Relaxed structures from a DFT study of CH3CH(C)NCHCNCCH adsorbed on Ni(111)

They can include metastable forms and reference structures, such as a clean host or a free molecule. Learned potentials proposed many of the starting structures, and made any amorphous part.

A slab (C7H6N2Ni64, net moment 35.3 μB), relaxed in rev-vdW-DF2 with the first 32 atoms held:
79
Lattice="9.8909 0 0 -4.9455 8.5658 0 0 0 22.5" pbc="T T F"
Ni 0 0 6
Ni 2.473 0 6
Ni 4.946 0 6
Ni 7.418 0 6
Ni -1.236 2.141 6
Ni 1.236 2.141 6
Ni 3.709 2.141 6
Ni 6.182 2.141 6
Ni -2.473 4.283 6
Ni 0 4.283 6
Ni 2.473 4.283 6
Ni 4.946 4.283 6
Ni -3.709 6.424 6
Ni -1.236 6.424 6
Ni 1.236 6.424 6
Ni 3.709 6.424 6
Ni 0 1.428 8.019
Ni 2.473 1.428 8.019
Ni 4.946 1.428 8.019
Ni 7.418 1.428 8.019
Ni -1.236 3.569 8.019
Ni 1.236 3.569 8.019
Ni 3.709 3.569 8.019
Ni 6.182 3.569 8.019
Ni -2.473 5.71 8.019
Ni 0 5.71 8.019
Ni 2.473 5.71 8.019
Ni 4.946 5.71 8.019
Ni -3.709 7.852 8.019
Ni -1.236 7.852 8.019
Ni 1.236 7.852 8.019
Ni 3.709 7.852 8.019
Ni 3.7 0.696 10.012
Ni 6.183 0.714 10.03
Ni 8.668 0.706 10.03
Ni 2.461 2.848 9.987
Ni -0.002 2.857 10.002
Ni 4.966 2.868 9.981
Ni 7.431 2.863 10.022
Ni 6.194 5.005 10.026
Ni 0.012 7.132 10.034
Ni 2.485 7.128 10.028
Ni 1.236 0.674 10.075
Ni -1.221 5.019 10.051
Ni 1.258 4.983 10.056
Ni 3.699 4.979 10.075
Ni -2.447 7.144 10.089
Ni 4.948 7.12 10.056
Ni 3.771 2.16 11.93
Ni 4.94 0.043 12.045
Ni 1.162 2.097 12.024
Ni -1.248 2.163 12.018
Ni 6.194 2.187 12.004
Ni -0.027 4.24 12.016
Ni -2.446 4.297 12.036
Ni 5.01 4.277 12.02
Ni -3.664 6.398 12.045
Ni 7.38 0.087 12.06
Ni 1.282 6.307 12.059
Ni 3.757 6.325 12.124
Ni 4.879 8.509 12.125
Ni 2.436 0.004 12.198
Ni 2.489 4.154 12.227
Ni -1.163 6.423 12.206
C 2.499 2.528 13.187
C 2.221 7.359 13.442
C 3.562 7.724 13.507
C -0.128 7.364 13.56
N 2.999 0.362 14.01
N 1.121 6.855 14.026
C -0.706 8.48 14.255
H 4.05 8.015 14.448
C 2.612 1.724 14.483
H 1.593 1.626 14.9
H 4.844 0.384 15.043
H 4.519 2.582 15.104
C 3.517 2.39 15.514
H 3.076 3.36 15.782
H 3.599 1.783 16.428

A slab (C7H6N2Ni64, net moment 36.4 μB), relaxed in rev-vdW-DF2 with the first 32 atoms held:
79
Lattice="9.8909 0 0 -4.9455 8.5658 0 0 0 22.5" pbc="T T F"
Ni 0 0 6
Ni 2.473 0 6
Ni 4.946 0 6
Ni 7.418 0 6
Ni -1.236 2.141 6
Ni 1.236 2.141 6
Ni 3.709 2.141 6
Ni 6.182 2.141 6
Ni -2.473 4.283 6
Ni 0 4.283 6
Ni 2.473 4.283 6
Ni 4.946 4.283 6
Ni -3.709 6.424 6
Ni -1.236 6.424 6
Ni 1.236 6.424 6
Ni 3.709 6.424 6
Ni 0 1.428 8.019
Ni 2.473 1.428 8.019
Ni 4.946 1.428 8.019
Ni 7.418 1.428 8.019
Ni -1.236 3.569 8.019
Ni 1.236 3.569 8.019
Ni 3.709 3.569 8.019
Ni 6.182 3.569 8.019
Ni -2.473 5.71 8.019
Ni 0 5.71 8.019
Ni 2.473 5.71 8.019
Ni 4.946 5.71 8.019
Ni -3.709 7.852 8.019
Ni -1.236 7.852 8.019
Ni 1.236 7.852 8.019
Ni 3.709 7.852 8.019
Ni 3.706 0.672 9.989
Ni 8.656 0.72 10.031
Ni 2.46 2.861 9.979
Ni 4.968 2.878 10.014
Ni -1.235 4.973 10.028
Ni 1.234 4.992 10.027
Ni 6.185 4.995 10.049
Ni -2.467 7.128 10.015
Ni 0.021 7.138 10.001
Ni 2.479 7.148 10.021
Ni 4.963 7.142 10.044
Ni 1.258 0.721 10.083
Ni 6.165 0.743 10.081
Ni 0.008 2.838 10.051
Ni 7.409 2.849 10.082
Ni 3.718 4.991 10.063
Ni 3.715 2.098 11.859
Ni 7.415 0.019 12.034
Ni 9.862 0.041 12.031
Ni 0.006 4.249 12.02
Ni -1.117 6.347 11.989
Ni 1.29 6.411 12.019
Ni 3.682 6.469 12.015
Ni 2.464 0.013 12.131
Ni 8.651 2.135 12.06
Ni -2.438 4.252 12.117
Ni 2.456 4.292 12.095
Ni -3.734 6.466 12.076
Ni 0.013 8.535 12.076
Ni 1.254 2.147 12.22
Ni 6.13 2.135 12.22
Ni 4.909 4.313 12.154
C 2.692 2.825 13.187
C -2.254 6.97 13.392
C -1.146 7.794 13.465
C 6.521 4.972 13.617
N 4.986 3.097 13.889
N -3.118 6.228 14.119
C 5.367 4.338 14.216
C 3.611 2.686 14.395
H -0.633 8.003 14.417
H 3.701 1.617 14.644
H 4.809 4.927 14.952
H 2.827 4.473 15.392
C 3.08 3.428 15.62
H 2.153 2.927 15.933
H 3.795 3.389 16.455

A slab (C7H6N2Ni64, net moment 35.8 μB), relaxed in rev-vdW-DF2 with the first 32 atoms held:
79
Lattice="9.8909 0 0 -4.9455 8.5658 0 0 0 22.5" pbc="T T F"
Ni 0 0 6
Ni 2.473 0 6
Ni 4.946 0 6
Ni 7.418 0 6
Ni -1.236 2.141 6
Ni 1.236 2.141 6
Ni 3.709 2.141 6
Ni 6.182 2.141 6
Ni -2.473 4.283 6
Ni 0 4.283 6
Ni 2.473 4.283 6
Ni 4.946 4.283 6
Ni -3.709 6.424 6
Ni -1.236 6.424 6
Ni 1.236 6.424 6
Ni 3.709 6.424 6
Ni 0 1.428 8.019
Ni 2.473 1.428 8.019
Ni 4.946 1.428 8.019
Ni 7.418 1.428 8.019
Ni -1.236 3.569 8.019
Ni 1.236 3.569 8.019
Ni 3.709 3.569 8.019
Ni 6.182 3.569 8.019
Ni -2.473 5.71 8.019
Ni 0 5.71 8.019
Ni 2.473 5.71 8.019
Ni 4.946 5.71 8.019
Ni -3.709 7.852 8.019
Ni -1.236 7.852 8.019
Ni 1.236 7.852 8.019
Ni 3.709 7.852 8.019
Ni 1.253 0.713 10.038
Ni 3.705 0.709 10.024
Ni 6.186 0.7 10.007
Ni 8.681 0.709 10.009
Ni 4.968 2.829 10.05
Ni 7.418 2.833 10.027
Ni 0.007 2.866 10.025
Ni 2.481 2.863 10.026
Ni 3.724 4.983 10.027
Ni 6.196 4.992 10.042
Ni -2.462 7.137 10.038
Ni 2.47 7.114 10.025
Ni 4.951 7.132 10.027
Ni -1.242 4.99 10.056
Ni 1.236 5.019 10.072
Ni -0.002 7.115 10.051
Ni -1.182 2.117 11.993
Ni 3.683 2.14 12.012
Ni 1.248 2.165 12.027
Ni 0.032 4.293 12.044
Ni 2.472 4.302 12.044
Ni 4.928 4.256 12.016
Ni 3.73 6.382 12.02
Ni -0.04 8.538 12.019
Ni 2.558 8.52 11.996
Ni -4.921 8.561 12.036
Ni 2.486 0.021 12.125
Ni 6.176 2.085 12.112
Ni 7.41 4.188 12.083
Ni -1.258 6.371 12.142
Ni 6.157 6.411 12.069
Ni 1.245 6.493 12.307
C 1.272 8.142 13.239
C -2.502 6.285 13.626
C -3.047 7.56 13.609
C 7.213 4.068 13.942
N 6.508 1.826 13.965
C 6.293 0.447 14.497
N -2.583 5.241 14.524
H -3.547 8.022 14.473
C 6.968 2.831 14.661
H 4.168 0.739 14.795
H 7.177 0.16 15.099
C 5.034 0.374 15.366
H 7.168 2.753 15.74
H -0.099 7.895 15.652
H 5.156 0.979 16.276

A slab (C7H6N2Ni64, net moment 36.1 μB), relaxed in rev-vdW-DF2 with the first 32 atoms held:
79
Lattice="9.8909 0 0 -4.9455 8.5658 0 0 0 22.5" pbc="T T F"
Ni 0 0 6
Ni 2.473 0 6
Ni 4.946 0 6
Ni 7.418 0 6
Ni -1.236 2.141 6
Ni 1.236 2.141 6
Ni 3.709 2.141 6
Ni 6.182 2.141 6
Ni -2.473 4.283 6
Ni 0 4.283 6
Ni 2.473 4.283 6
Ni 4.946 4.283 6
Ni -3.709 6.424 6
Ni -1.236 6.424 6
Ni 1.236 6.424 6
Ni 3.709 6.424 6
Ni 0 1.428 8.019
Ni 2.473 1.428 8.019
Ni 4.946 1.428 8.019
Ni 7.418 1.428 8.019
Ni -1.236 3.569 8.019
Ni 1.236 3.569 8.019
Ni 3.709 3.569 8.019
Ni 6.182 3.569 8.019
Ni -2.473 5.71 8.019
Ni 0 5.71 8.019
Ni 2.473 5.71 8.019
Ni 4.946 5.71 8.019
Ni -3.709 7.852 8.019
Ni -1.236 7.852 8.019
Ni 1.236 7.852 8.019
Ni 3.709 7.852 8.019
Ni 3.707 0.684 10.012
Ni 6.177 0.714 10.027
Ni 8.666 0.72 10.032
Ni 2.468 2.85 9.988
Ni 4.955 2.856 10.012
Ni -1.249 4.983 10.049
Ni 1.214 4.997 10.007
Ni 3.716 4.994 10.025
Ni -2.474 7.131 10.035
Ni 0.013 7.139 10.001
Ni 2.485 7.137 10.016
Ni 1.26 0.722 10.088
Ni 0.017 2.842 10.056
Ni 7.429 2.873 10.061
Ni 6.179 4.989 10.084
Ni 4.975 7.137 10.056
Ni -0.014 0.023 12.039
Ni 7.436 0.003 12.02
Ni 3.719 2.107 11.964
Ni 6.21 2.111 12.002
Ni -0.021 4.261 12.027
Ni 2.431 4.314 12.003
Ni -1.124 6.371 12.009
Ni 1.283 6.421 12.009
Ni 3.698 6.452 12.006
Ni 2.459 0.014 12.15
Ni 4.981 0.004 12.071
Ni -1.226 2.143 12.055
Ni 4.874 4.239 12.088
Ni 1.252 2.16 12.239
Ni 7.39 4.263 12.234
Ni 6.174 6.41 12.158
C 2.632 2.934 13.201
C -2.195 7.058 13.431
C -1.083 7.88 13.475
C 6.623 5.095 13.832
N 4.621 3.928 13.963
N -2.942 6.31 14.3
H -0.58 8.132 14.422
C 3.39 3.273 14.479
C 5.599 4.414 14.645
H 2.362 5.126 14.925
H 3.684 2.342 15.004
C 2.605 4.178 15.429
H 1.664 3.682 15.708
H 5.65 4.408 15.744
H 3.179 4.386 16.344

A slab (C7H6N2Ni64, net moment 35.9 μB), relaxed in rev-vdW-DF2 with the first 32 atoms held:
79
Lattice="9.8909 0 0 -4.9455 8.5658 0 0 0 22.5" pbc="T T F"
Ni 0 0 6
Ni 2.473 0 6
Ni 4.946 0 6
Ni 7.418 0 6
Ni -1.236 2.141 6
Ni 1.236 2.141 6
Ni 3.709 2.141 6
Ni 6.182 2.141 6
Ni -2.473 4.283 6
Ni 0 4.283 6
Ni 2.473 4.283 6
Ni 4.946 4.283 6
Ni -3.709 6.424 6
Ni -1.236 6.424 6
Ni 1.236 6.424 6
Ni 3.709 6.424 6
Ni 0 1.428 8.019
Ni 2.473 1.428 8.019
Ni 4.946 1.428 8.019
Ni 7.418 1.428 8.019
Ni -1.236 3.569 8.019
Ni 1.236 3.569 8.019
Ni 3.709 3.569 8.019
Ni 6.182 3.569 8.019
Ni -2.473 5.71 8.019
Ni 0 5.71 8.019
Ni 2.473 5.71 8.019
Ni 4.946 5.71 8.019
Ni -3.709 7.852 8.019
Ni -1.236 7.852 8.019
Ni 1.236 7.852 8.019
Ni 3.709 7.852 8.019
Ni 3.714 0.679 10.024
Ni 6.177 0.711 10.041
Ni 8.668 0.72 10.038
Ni 2.474 2.845 10
Ni 4.953 2.846 10.018
Ni -1.248 4.98 10.032
Ni 1.213 5 10.002
Ni 3.713 4.996 10.015
Ni -2.476 7.134 10.035
Ni 0.014 7.143 9.999
Ni 2.482 7.141 10.016
Ni 4.966 7.146 10.04
Ni 1.269 0.723 10.108
Ni 0.027 2.84 10.067
Ni 7.433 2.866 10.062
Ni 6.181 4.981 10.054
Ni 0.01 0.021 12.046
Ni 7.44 0.013 12.031
Ni 3.732 2.092 11.996
Ni 6.224 2.124 12.013
Ni -0.02 4.281 12.026
Ni 2.431 4.334 11.992
Ni -1.166 6.394 11.981
Ni 1.263 6.434 12.005
Ni 3.692 6.464 12.002
Ni -1.209 2.157 12.058
Ni 4.881 4.238 12.058
Ni 6.121 6.361 12.086
Ni 0.041 8.555 12.143
Ni 7.39 4.316 12.213
Ni -2.463 8.524 12.175
Ni 1.3 2.177 12.291
C 2.712 3.013 13.222
C -1.811 7.161 13.587
C -1.082 8.326 13.659
C 6.639 5.408 13.78
N 4.686 4.113 13.935
N -2.537 6.362 14.405
C 3.484 3.426 14.479
H 4.028 0.353 14.568
C 5.632 4.714 14.59
H 2.393 5.247 14.905
H 3.822 2.523 15.027
C 2.674 4.317 15.422
H 1.754 3.793 15.716
H 5.666 4.766 15.688
H 3.247 4.56 16.329
